Relaxed point defects in TaAlCo2 (P4/mmm)

Each is one defect in a periodic cell, named by the atoms that it adds and removes. Nearby atoms may have rearranged, and its site needn't be the most stable one. Unless it was free, the lattice is the bulk crystal's, which may come from another functional.

One Co vacancy (Al16Co31Ta16, net moment 29.4 μB), relaxed in r2SCAN:
63
Lattice="0 8.4046 -5.9465 8.4046 0 -5.9465 0 -8.4046 -5.9465" pbc="T T T"
Al 6.314 -2.096 -14.864
Co 6.304 -4.203 -13.377
Co 2.1 0.001 -13.377
Co 6.304 0.001 -13.382
Al 6.311 -6.303 -11.871
Al 6.314 -2.107 -11.895
Ta 4.204 -0.002 -11.893
Al 2.094 2.101 -11.871
Al 6.305 2.101 -11.891
Al 6.314 6.309 -11.895
Co 6.3 -4.181 -10.406
Co 0 -2.092 -10.406
Co 4.202 -2.101 -10.406
Co 2.105 -0.021 -10.406
Co 6.307 -0.002 -10.406
Co 4.205 2.101 -10.406
Co 6.307 4.204 -10.406
Co 6.3 8.383 -10.406
Ta 0 0.076 -8.959
Ta 0 4.126 -8.959
Al 6.311 -6.303 -8.941
Ta 0 -4.194 -8.912
Ta 4.2 -4.2 -8.919
Al 2.09 -2.096 -8.918
Al 6.314 -2.107 -8.918
Ta 4.204 -0.002 -8.919
Al 2.094 2.101 -8.941
Al 6.305 2.101 -8.922
Ta 4.204 4.204 -8.919
Co 4.202 -6.303 -7.433
Co 2.1 -4.203 -7.431
Co 6.304 -4.203 -7.436
Co 0 -2.101 -7.433
Co 4.202 -2.101 -7.433
Co 2.1 0.001 -7.436
Co 6.304 0.001 -7.431
Co 0 2.101 -7.408
Co 4.202 2.101 -7.433
Co 2.1 4.201 -7.436
Co 4.202 6.303 -7.433
Ta 0 -0.008 -5.954
Ta 0 4.21 -5.954
Ta 0 -8.328 -5.907
Ta 0 -4.279 -5.907
Ta 4.204 -4.2 -5.947
Al 2.09 -2.107 -5.948
Ta 4.2 -0.002 -5.947
Al 2.1 2.101 -5.944
Ta 4.2 4.204 -5.947
Al 2.09 6.309 -5.948
Co 2.105 -4.181 -4.46
Co 0 -2.111 -4.46
Co 4.202 -2.101 -4.46
Co 2.098 -0.002 -4.46
Co 0 2.101 -4.46
Co 4.2 2.101 -4.46
Co 2.098 4.204 -4.46
Al 2.09 -2.107 -2.971
Ta 0 -0.008 -2.966
Ta 4.2 -0.002 -2.973
Al 2.1 2.101 -2.976
Co 0 -2.101 -1.487
Co 0 2.101 -1.512

One Ta vacancy (Al16Co32Ta15, net moment 27.5 μB), relaxed in r2SCAN:
63
Lattice="0 8.4046 -5.9465 8.4046 0 -5.9465 0 -8.4046 -5.9465" pbc="T T T"
Co 6.302 -4.2 -13.376
Co 4.205 -2.103 -13.376
Co 2.14 0 -13.399
Co 6.326 0 -13.391
Co 4.205 2.103 -13.376
Co 6.302 4.2 -13.376
Al 6.312 -2.092 -11.893
Ta 4.195 0 -11.893
Al 6.312 2.092 -11.893
Co 6.302 -4.2 -10.41
Co 4.205 -2.103 -10.41
Co 2.14 0 -10.387
Co 6.326 0 -10.395
Co 4.205 2.103 -10.41
Co 6.302 4.2 -10.41
Ta 0 0 -9.05
Al 2.094 -6.31 -8.907
Al 6.31 -6.31 -8.933
Ta 4.202 -4.202 -8.92
Al 2.094 -2.094 -8.933
Al 6.31 -2.094 -8.907
Ta 4.202 0 -8.92
Al 2.094 2.094 -8.933
Al 6.31 2.094 -8.907
Ta 4.202 4.202 -8.92
Al 2.094 6.31 -8.907
Al 6.31 6.31 -8.933
Co 0 -6.265 -7.453
Co 6.265 0 -7.453
Co 0 6.265 -7.453
Co 2.103 -4.2 -7.43
Co 0 -2.078 -7.445
Co 4.2 -2.103 -7.43
Co 2.078 0 -7.445
Co 0 2.078 -7.445
Co 4.2 2.103 -7.43
Co 2.103 4.2 -7.43
Al 2.051 -6.353 -5.946
Ta 0 -4.21 -5.946
Ta 4.202 -4.202 -5.946
Al 2.092 -2.092 -5.946
Al 6.353 -2.051 -5.946
Ta 0 0 -5.946
Ta 4.21 0 -5.946
Al 2.092 2.092 -5.946
Al 6.353 2.051 -5.946
Ta 0 4.21 -5.946
Ta 4.202 4.202 -5.946
Al 2.051 6.353 -5.946
Co 2.103 -4.2 -4.463
Co 4.2 -2.103 -4.463
Co 4.2 2.103 -4.463
Co 2.103 4.2 -4.463
Co 0 -6.265 -4.44
Co 0 -2.078 -4.448
Co 2.078 0 -4.448
Co 6.265 0 -4.44
Co 0 2.078 -4.448
Co 0 6.265 -4.44
Ta 0 -4.202 -2.973
Ta 4.202 0 -2.973
Ta 0 4.202 -2.973
Ta 0 0 -2.843

One Al vacancy (Al15Co32Ta16, net moment 31.4 μB), relaxed in r2SCAN:
63
Lattice="0 8.4046 -5.9465 8.4046 0 -5.9465 0 -8.4046 -5.9465" pbc="T T T"
Ta 8.401 0 -14.87
Co 6.322 -4.203 -13.377
Co 4.208 -2.1 -13.375
Co 8.386 -2.1 -13.378
Co 6.299 0 -13.378
Co 4.225 2.088 -13.403
Co 8.402 2.106 -13.384
Al 6.313 -6.29 -11.896
Ta 4.213 -4.201 -11.889
Al 6.313 -2.114 -11.896
Ta 4.178 0.019 -11.897
Ta 8.399 0.003 -11.897
Al 6.293 2.115 -11.896
Ta 8.393 4.204 -11.889
Co 6.313 -4.202 -10.418
Co 4.201 -2.098 -10.411
Co 2.101 -0.004 -10.391
Co 6.295 0 -10.417
Co 0.016 2.107 -10.406
Co 4.186 2.107 -10.406
Co 6.293 4.203 -10.418
Co 2.101 4.218 -10.347
Al 2.101 -6.287 -8.858
Al 6.301 -6.292 -8.93
Ta 0.072 -4.2 -8.886
Ta 4.13 -4.2 -8.886
Ta 8.394 -4.198 -8.93
Al 2.101 -2.113 -8.896
Al 6.297 -2.113 -8.925
Ta 4.206 0 -8.924
Ta 8.401 -0.005 -8.926
Al 2.101 2.104 -8.941
Al 6.306 2.113 -8.93
Ta 4.212 4.206 -8.93
Al 2.101 6.305 -8.915
Al 6.309 6.292 -8.925
Co 8.381 2.088 -7.457
Co 6.285 -4.203 -7.43
Co 4.221 -2.1 -7.432
Co 8.399 -2.1 -7.429
Co 2.101 0.006 -7.436
Co 6.308 0 -7.432
Co 4.204 2.106 -7.437
Co 2.101 4.204 -7.431
Ta 0.024 -8.386 -5.951
Co 2.101 -6.254 -6.008
Ta 0.126 -4.232 -5.994
Ta 4.076 -4.232 -5.994
Al 2.101 -2.094 -5.964
Ta 4.207 0.003 -5.95
Al 2.101 2.104 -5.951
Al 2.101 6.302 -5.951
Al 6.294 -2.114 -5.949
Co 0.001 -2.106 -4.473
Co 4.201 -2.106 -4.473
Co 2.101 0.004 -4.462
Co 6.311 0 -4.471
Co 0.001 2.102 -4.461
Co 4.2 2.102 -4.461
Co 2.101 4.203 -4.49
Co 0.001 6.307 -4.464
Ta 4.206 -0.005 -2.98
Co 2.101 -0.011 -1.508
